Relaxed structures: NiAl(110) on LaAlO3(11−20) (rhombohedral perovskite structure)

The metal film is strained to fit the substrate, and the learned potential PET-MAD placed it. DFT then relaxed the substrate's upper half and the film's two nearest planes, with the rest of the film rigid.

The substrate's slab alone (24 Al, 24 La and 72 O atoms), relaxed in r2SCAN+rVV10:
120
Lattice="-7.5774 5.3435 0 -7.5365 -10.6871 0 0 0 29.4615" pbc="T T F"
O -7.526 -7.019 5.5
O -11.356 -3.673 5.5
O -3.793 -3.673 5.5
O -7.539 -1.675 5.5
O -3.806 1.671 5.5
O -7.553 3.668 5.5
La -9.434 -8.017 6.418
O -9.441 -5.346 6.412
La -9.448 -2.674 6.418
O -9.455 -0.002 6.412
O -1.891 -0.002 6.412
La -9.462 2.67 6.418
O -13.223 -5.345 6.539
O -5.66 -5.345 6.539
La -13.23 -2.674 6.457
La -5.666 -2.674 6.457
O -5.673 -0.001 6.539
La -5.68 2.669 6.457
Al -7.568 -5.563 6.594
Al -11.314 -5.128 6.594
Al -3.751 -5.128 6.594
Al -7.582 -0.22 6.594
Al -3.764 0.216 6.594
Al -7.596 5.124 6.594
O -7.593 -9.258 7.616
O -11.277 -6.776 7.615
O -7.607 -3.914 7.616
O -11.29 -1.433 7.615
O -3.727 -1.433 7.615
O -7.62 1.429 7.616
O -7.614 -6.543 8.091
O -11.269 -4.147 8.091
O -3.705 -4.147 8.091
O -7.628 -1.2 8.091
O -3.719 1.197 8.091
O -7.641 4.144 8.091
O -5.653 -8.016 9.063
O -5.666 -2.672 9.063
O -5.68 2.671 9.063
Al -7.531 -8.022 9.187
La -13.223 -5.345 9.209
La -9.441 -5.345 9.22
La -5.66 -5.345 9.209
Al -11.352 -2.667 9.187
Al -7.544 -2.679 9.187
Al -3.788 -2.667 9.187
La -9.454 -0.001 9.22
La -5.673 -0.001 9.209
La -1.891 -0.001 9.22
Al -7.558 2.665 9.187
Al -3.802 2.677 9.187
O -9.435 -8.016 9.293
O -9.448 -2.672 9.293
O -1.884 -2.672 9.293
O -7.434 -9.426 10.464
O -11.434 -6.605 10.464
O -7.448 -4.082 10.464
O -11.448 -1.261 10.464
O -3.884 -1.261 10.464
O -7.461 1.261 10.464
O -7.441 -6.754 10.614
O -11.441 -3.933 10.614
O -3.878 -3.933 10.614
O -7.455 -1.411 10.614
O -3.891 1.411 10.614
O -7.468 3.933 10.614
O -9.441 -5.344 11.786
O -9.455 -0.001 11.786
O -1.891 -0.001 11.786
La -9.435 -8.016 11.858
La -5.653 -8.017 11.869
Al -15.101 -5.35 11.891
Al -7.537 -5.35 11.891
Al -11.345 -5.338 11.891
Al -3.781 -5.338 11.891
La -9.449 -2.673 11.858
La -5.666 -2.673 11.869
La -1.885 -2.673 11.858
Al -7.551 -0.007 11.891
Al -3.795 0.005 11.891
La -5.68 2.671 11.869
O -13.223 -5.344 12.015
O -5.659 -5.344 12.015
O -5.673 0 12.015
O -7.607 -9.214 12.986
O -11.262 -6.818 12.986
O -7.621 -3.871 12.986
O -11.276 -1.475 12.986
O -3.712 -1.475 12.986
O -7.634 1.473 12.986
O -7.599 -6.585 13.463
O -11.283 -4.104 13.462
O -3.719 -4.104 13.462
O -7.612 -1.242 13.463
O -3.733 1.239 13.462
O -7.626 4.102 13.463
Al -7.562 -8.235 14.483
Al -11.308 -7.799 14.483
Al -7.575 -2.891 14.483
O -13.23 -2.674 14.538
O -5.666 -2.674 14.538
Al -11.322 -2.455 14.483
Al -3.758 -2.455 14.483
Al -7.589 2.452 14.483
O -5.68 2.669 14.538
La -13.223 -5.345 14.621
La -5.66 -5.345 14.621
La -5.673 -0.001 14.621
O -9.435 -8.016 14.664
La -9.441 -5.346 14.659
O -9.448 -2.672 14.664
O -1.885 -2.672 14.664
La -9.455 -0.002 14.659
La -1.891 -0.002 14.659
O -7.52 -9.69 15.577
O -11.35 -6.344 15.577
O -7.534 -4.346 15.577
O -11.364 -1.001 15.577
O -3.8 -1.001 15.577
O -7.547 0.997 15.577

The strained film alone (44 Al and 44 Ni atoms), relaxed in r2SCAN+rVV10:
88
Lattice="-7.5774 5.3435 0 -7.5365 -10.6871 0 0 0 29.4615" pbc="T T F"
Al -9.602 -7.947 17.706
Al -6.169 -6.004 17.706
Al -10.984 -5.518 17.706
Al -7.551 -3.575 17.706
Al -12.365 -3.09 17.706
Al -4.118 -1.632 17.706
Al -8.932 -1.146 17.706
Al -0.684 0.311 17.706
Al -5.499 0.797 17.706
Al -10.313 1.282 17.706
Al -6.88 3.226 17.706
Ni -7.195 -8.19 17.934
Ni -8.576 -5.761 17.934
Ni -13.391 -5.275 17.934
Ni -5.143 -3.818 17.934
Ni -9.958 -3.332 17.934
Ni -1.71 -1.875 17.934
Ni -6.525 -1.389 17.934
Ni -11.339 -0.903 17.934
Ni -3.092 0.554 17.934
Ni -7.906 1.04 17.934
Ni -4.473 2.983 17.934
Ni -8.912 -9.162 19.887
Ni -5.479 -7.219 19.887
Al -7.887 -6.976 19.865
Ni -10.294 -6.733 19.887
Al -12.701 -6.49 19.865
Al -4.453 -5.033 19.865
Ni -6.861 -4.79 19.887
Al -9.268 -4.547 19.865
Ni -11.675 -4.304 19.887
Al -14.082 -4.061 19.865
Ni -3.428 -2.847 19.887
Al -5.835 -2.604 19.865
Ni -8.242 -2.361 19.887
Al -10.649 -2.118 19.865
Al -2.402 -0.661 19.865
Ni -4.809 -0.418 19.887
Al -7.216 -0.175 19.865
Ni -9.623 0.067 19.887
Al -3.783 1.768 19.865
Ni -6.19 2.011 19.887
Al -8.598 2.254 19.865
Ni -7.572 4.439 19.887
Ni -7.196 -8.191 21.915
Al -9.604 -7.948 21.915
Al -6.17 -6.005 21.915
Ni -8.578 -5.762 21.915
Al -10.985 -5.519 21.915
Ni -13.392 -5.276 21.915
Ni -5.145 -3.819 21.915
Al -7.552 -3.576 21.915
Ni -9.959 -3.333 21.915
Al -12.366 -3.09 21.915
Ni -1.711 -1.876 21.915
Al -4.119 -1.633 21.915
Ni -6.526 -1.39 21.915
Al -8.933 -1.147 21.915
Ni -11.34 -0.904 21.915
Al -0.686 0.31 21.915
Ni -3.093 0.553 21.915
Al -5.5 0.796 21.915
Ni -7.907 1.039 21.915
Al -10.315 1.282 21.915
Ni -4.474 2.982 21.915
Al -6.882 3.225 21.915
Ni -8.913 -9.162 23.936
Ni -5.48 -7.219 23.936
Al -7.887 -6.976 23.936
Ni -10.294 -6.734 23.936
Al -12.701 -6.491 23.936
Al -4.454 -5.033 23.936
Ni -6.861 -4.79 23.936
Al -9.268 -4.548 23.936
Ni -11.676 -4.305 23.936
Al -14.083 -4.062 23.936
Ni -3.428 -2.847 23.936
Al -5.835 -2.604 23.936
Ni -8.243 -2.362 23.936
Al -10.65 -2.119 23.936
Al -2.402 -0.661 23.936
Ni -4.809 -0.418 23.936
Al -7.217 -0.176 23.936
Ni -9.624 0.067 23.936
Al -3.784 1.768 23.936
Ni -6.191 2.01 23.936
Al -8.598 2.253 23.936
Ni -7.572 4.439 23.936
